Relaxed surfaces of Fe3B (Pnma)

Miller indices refer to the conventional cell with roughly a = 5.4 Å, b = 6.7 Å, c = 4.4 Å. A slab's termination, or an adsorbate's site, needn't be the most stable one. Unless it was free, the lattice is the bulk crystal's, which may come from another functional.

A (011) slab (12 B and 36 Fe atoms, net moment 89.5 μB), relaxed in r2SCAN:
48
Lattice="5.4912 0 0 0 7.9747 0 0 0 24.0101" pbc="T T F"
Fe 5.399 2.172 7.201
Fe 2.838 6.159 7.201
Fe 1.9 0.494 7.348
Fe 0.846 4.482 7.348
B 3.382 1.822 7.739
B 4.855 5.81 7.739
Fe 3.759 3.981 7.93
Fe 4.478 7.968 7.93
Fe 1.801 2.691 8.674
Fe 0.945 6.678 8.674
B 0.614 0.9 8.973
B 2.132 4.887 8.973
Fe 4.522 2.161 9.478
Fe 3.715 6.148 9.478
Fe 2.636 0.456 9.68
Fe 0.11 4.444 9.68
Fe 2.848 3.768 10.686
Fe 5.389 7.755 10.686
Fe 0.971 2.086 10.915
Fe 1.775 6.074 10.915
B 4.866 3.341 11.387
B 3.371 7.328 11.387
Fe 3.717 1.596 11.686
Fe 4.52 5.584 11.686
Fe 1.774 0.301 12.324
Fe 0.971 4.289 12.324
B 2.121 2.544 12.623
B 0.625 6.532 12.623
Fe 3.717 3.799 13.095
Fe 4.52 7.786 13.095
Fe 0.102 2.117 13.324
Fe 2.643 6.105 13.324
Fe 2.856 1.441 14.33
Fe 5.381 5.429 14.33
Fe 1.776 3.724 14.532
Fe 0.969 7.711 14.532
B 4.877 0.998 15.037
B 3.36 4.985 15.037
Fe 4.547 3.194 15.336
Fe 3.69 7.181 15.336
Fe 1.013 1.904 16.08
Fe 1.732 5.892 16.08
B 2.109 0.076 16.271
B 0.636 4.063 16.271
Fe 3.592 1.404 16.663
Fe 4.645 5.391 16.663
Fe 2.654 3.714 16.809
Fe 0.092 7.701 16.809

A (011) slab with O added as an adsorbate (24 B, 72 Fe and 1 O atoms, net moment 179.5 μB), relaxed in r2SCAN with the first 48 atoms held:
97
Lattice="5.4912 7.9747 0 -5.4912 7.9747 0 0 0 24.0101" pbc="T T F"
Fe -0.092 2.172 5.951
Fe -2.654 6.159 5.951
Fe 2.838 6.159 5.951
Fe -0.092 10.146 5.951
Fe 0.846 4.482 6.098
Fe -3.592 8.469 6.098
Fe 1.9 8.469 6.098
Fe 0.846 12.456 6.098
B -0.636 5.81 6.489
B -2.109 9.797 6.489
B 3.382 9.797 6.489
B -0.636 13.784 6.489
Fe -1.732 3.981 6.68
Fe -1.013 7.968 6.68
Fe 4.478 7.968 6.68
Fe -1.732 11.955 6.68
Fe 1.801 2.691 7.424
Fe -4.547 6.678 7.424
Fe 0.945 6.678 7.424
Fe 1.801 10.666 7.424
B 0.614 0.9 7.723
B -3.36 4.887 7.723
B 2.132 4.887 7.723
B 0.614 8.875 7.723
Fe -0.969 2.161 8.228
Fe -1.776 6.148 8.228
Fe 3.715 6.148 8.228
Fe -0.969 10.136 8.228
Fe 0.11 4.444 8.43
Fe -2.856 8.431 8.43
Fe 2.636 8.431 8.43
Fe 0.11 12.418 8.43
Fe -0.102 7.755 9.436
Fe -2.643 11.742 9.436
Fe 2.848 11.742 9.436
Fe -0.102 15.73 9.436
Fe 0.971 2.086 9.665
Fe -3.717 6.074 9.665
Fe 1.775 6.074 9.665
Fe 0.971 10.061 9.665
B -0.625 3.341 10.137
B -2.121 7.328 10.137
B 3.371 7.328 10.137
B -0.625 11.316 10.137
Fe -0.971 5.584 10.436
Fe -1.774 9.571 10.436
Fe 3.717 9.571 10.436
Fe -0.971 13.558 10.436
Fe 0.974 4.287 11.076
Fe -3.718 8.276 11.07
Fe 1.777 8.279 11.075
Fe 0.97 12.261 11.073
B 0.626 6.536 11.368
B -3.369 10.513 11.378
B 2.122 10.52 11.376
B 0.625 14.503 11.373
Fe -0.972 7.786 11.843
Fe 4.518 7.786 11.84
Fe -1.783 11.779 11.847
Fe -1.765 3.792 11.855
Fe 0.113 2.121 12.093
Fe -2.851 6.095 12.067
Fe 2.638 6.1 12.068
Fe 0.098 10.094 12.086
Fe -0.108 5.431 13.065
Fe -2.649 9.411 13.091
Fe 2.868 9.425 13.09
Fe -0.115 13.4 13.084
Fe 1.778 3.709 13.293
Fe -4.534 7.723 13.262
Fe 0.964 7.726 13.276
Fe 1.773 11.7 13.277
B -0.592 1.009 13.808
B -2.122 4.973 13.775
B 3.348 4.994 13.789
B -0.632 8.978 13.815
Fe -0.911 3.186 14.094
Fe -1.777 7.168 14.069
Fe 3.695 7.197 14.072
Fe -0.97 11.163 14.1
Fe -3.745 5.861 14.812
Fe 1.75 5.943 14.796
Fe 1.01 9.896 14.818
B 0.625 4.201 14.915
B -3.369 7.954 14.935
Fe 1.031 1.869 14.992
B 2.114 8.087 14.992
B 0.631 12.045 15.008
Fe -0.878 5.419 15.423
Fe 3.612 9.378 15.428
Fe -0.863 13.371 15.429
Fe -1.904 9.316 15.489
Fe 0.116 15.638 15.535
Fe 0.095 7.721 15.579
Fe 2.66 11.674 15.557
Fe -2.833 11.813 15.592
O -3.17 10.252 16.49

A (011) slab with O added as an adsorbate (24 B, 72 Fe and 1 O atoms, net moment 179.5 μB), relaxed in r2SCAN with the first 48 atoms held:
97
Lattice="5.4912 7.9747 0 -5.4912 7.9747 0 0 0 24.0101" pbc="T T F"
Fe -0.092 2.172 5.951
Fe -2.654 6.159 5.951
Fe 2.838 6.159 5.951
Fe -0.092 10.146 5.951
Fe 0.846 4.482 6.098
Fe -3.592 8.469 6.098
Fe 1.9 8.469 6.098
Fe 0.846 12.456 6.098
B -0.636 5.81 6.489
B -2.109 9.797 6.489
B 3.382 9.797 6.489
B -0.636 13.784 6.489
Fe -1.732 3.981 6.68
Fe -1.013 7.968 6.68
Fe 4.478 7.968 6.68
Fe -1.732 11.955 6.68
Fe 1.801 2.691 7.424
Fe -4.547 6.678 7.424
Fe 0.945 6.678 7.424
Fe 1.801 10.666 7.424
B 0.614 0.9 7.723
B -3.36 4.887 7.723
B 2.132 4.887 7.723
B 0.614 8.875 7.723
Fe -0.969 2.161 8.228
Fe -1.776 6.148 8.228
Fe 3.715 6.148 8.228
Fe -0.969 10.136 8.228
Fe 0.11 4.444 8.43
Fe -2.856 8.431 8.43
Fe 2.636 8.431 8.43
Fe 0.11 12.418 8.43
Fe -0.102 7.755 9.436
Fe -2.643 11.742 9.436
Fe 2.848 11.742 9.436
Fe -0.102 15.73 9.436
Fe 0.971 2.086 9.665
Fe -3.717 6.074 9.665
Fe 1.775 6.074 9.665
Fe 0.971 10.061 9.665
B -0.625 3.341 10.137
B -2.121 7.328 10.137
B 3.371 7.328 10.137
B -0.625 11.316 10.137
Fe -0.971 5.584 10.436
Fe -1.774 9.571 10.436
Fe 3.717 9.571 10.436
Fe -0.971 13.558 10.436
Fe 0.971 4.288 11.074
Fe -3.716 8.276 11.075
Fe 1.775 8.273 11.076
Fe 0.973 12.262 11.072
B 0.624 6.532 11.372
B -3.371 10.52 11.375
B 2.12 10.512 11.382
B 0.625 14.507 11.372
Fe -1.776 3.797 11.846
Fe 4.522 7.788 11.844
Fe -1.775 11.774 11.846
Fe -0.979 7.783 11.85
Fe 0.103 2.122 12.075
Fe -2.849 6.099 12.067
Fe 2.641 6.096 12.088
Fe 0.104 10.089 12.074
Fe -0.117 5.426 13.075
Fe -2.634 9.43 13.086
Fe 2.859 9.408 13.099
Fe -0.109 13.404 13.069
Fe 1.781 3.729 13.289
Fe -4.519 7.718 13.265
Fe 0.966 7.715 13.28
Fe 1.772 11.702 13.276
B -0.602 0.989 13.792
B -2.133 4.986 13.788
B 3.381 4.995 13.821
B -0.615 8.982 13.786
Fe -0.945 3.197 14.085
Fe -1.806 7.185 14.086
Fe 3.708 7.166 14.081
Fe -0.948 11.177 14.082
Fe 0.984 1.907 14.828
Fe -3.761 5.89 14.802
Fe 1.713 5.906 14.812
Fe 1.004 9.879 14.826
B 0.637 4.064 15.023
B -3.393 8.109 14.958
B 2.113 8.07 14.983
B 0.613 12.034 14.987
Fe -0.849 5.393 15.411
Fe -1.893 9.384 15.416
Fe 3.608 9.387 15.434
Fe 2.632 11.686 15.541
Fe 0.093 7.708 15.571
Fe -2.835 11.691 15.559
Fe -0.884 13.336 15.566
Fe 0.08 15.662 15.601
O -0.372 14.473 16.857

A (011) slab (24 B and 72 Fe atoms, net moment 179.4 μB), relaxed in r2SCAN with the first 48 atoms held:
96
Lattice="5.4912 7.9747 0 -5.4912 7.9747 0 0 0 24.0101" pbc="T T F"
Fe -0.092 2.172 5.951
Fe -2.654 6.159 5.951
Fe 2.838 6.159 5.951
Fe -0.092 10.146 5.951
Fe 0.846 4.482 6.098
Fe -3.592 8.469 6.098
Fe 1.9 8.469 6.098
Fe 0.846 12.456 6.098
B -0.636 5.81 6.489
B -2.109 9.797 6.489
B 3.382 9.797 6.489
B -0.636 13.784 6.489
Fe -1.732 3.981 6.68
Fe -1.013 7.968 6.68
Fe 4.478 7.968 6.68
Fe -1.732 11.955 6.68
Fe 1.801 2.691 7.424
Fe -4.547 6.678 7.424
Fe 0.945 6.678 7.424
Fe 1.801 10.666 7.424
B 0.614 0.9 7.723
B -3.36 4.887 7.723
B 2.132 4.887 7.723
B 0.614 8.875 7.723
Fe -0.969 2.161 8.228
Fe -1.776 6.148 8.228
Fe 3.715 6.148 8.228
Fe -0.969 10.136 8.228
Fe 0.11 4.444 8.43
Fe -2.856 8.431 8.43
Fe 2.636 8.431 8.43
Fe 0.11 12.418 8.43
Fe -0.102 7.755 9.436
Fe -2.643 11.742 9.436
Fe 2.848 11.742 9.436
Fe -0.102 15.73 9.436
Fe 0.971 2.086 9.665
Fe -3.717 6.074 9.665
Fe 1.775 6.074 9.665
Fe 0.971 10.061 9.665
B -0.625 3.341 10.137
B -2.121 7.328 10.137
B 3.371 7.328 10.137
B -0.625 11.316 10.137
Fe -0.971 5.584 10.436
Fe -1.774 9.571 10.436
Fe 3.717 9.571 10.436
Fe -0.971 13.558 10.436
Fe 0.971 4.289 11.074
Fe -3.717 8.277 11.074
Fe 1.774 8.277 11.074
Fe 0.971 12.264 11.074
B 0.625 6.534 11.373
B -3.37 10.521 11.372
B 2.121 10.521 11.373
B 0.624 14.508 11.373
Fe -1.773 3.801 11.846
Fe -0.971 7.788 11.846
Fe 4.52 7.788 11.846
Fe -1.774 11.776 11.846
Fe 0.104 2.119 12.075
Fe -2.848 6.107 12.074
Fe 2.643 6.108 12.074
Fe 0.103 10.095 12.074
Fe -0.11 5.434 13.082
Fe -2.634 9.421 13.08
Fe 2.858 9.421 13.083
Fe -0.111 13.408 13.082
Fe 1.777 3.727 13.28
Fe -4.523 7.715 13.282
Fe 0.969 7.715 13.282
Fe 1.778 11.702 13.282
B -0.613 1.001 13.789
B -2.13 4.989 13.788
B 3.359 4.987 13.788
B -0.614 8.976 13.788
Fe -0.942 3.196 14.086
Fe -1.801 7.184 14.086
Fe 3.69 7.184 14.087
Fe -0.945 11.171 14.088
Fe 1.016 1.908 14.83
Fe -3.757 5.895 14.83
Fe 1.733 5.896 14.832
Fe 1.013 9.883 14.83
B 0.638 4.067 15.019
B -3.381 8.053 15.019
B 2.109 8.056 15.019
B 0.637 12.042 15.019
Fe -0.845 5.395 15.414
Fe -1.9 9.383 15.413
Fe 3.593 9.382 15.414
Fe -0.846 13.37 15.413
Fe 0.093 7.703 15.561
Fe -2.837 11.694 15.565
Fe 2.653 11.69 15.559
Fe 0.095 15.678 15.56
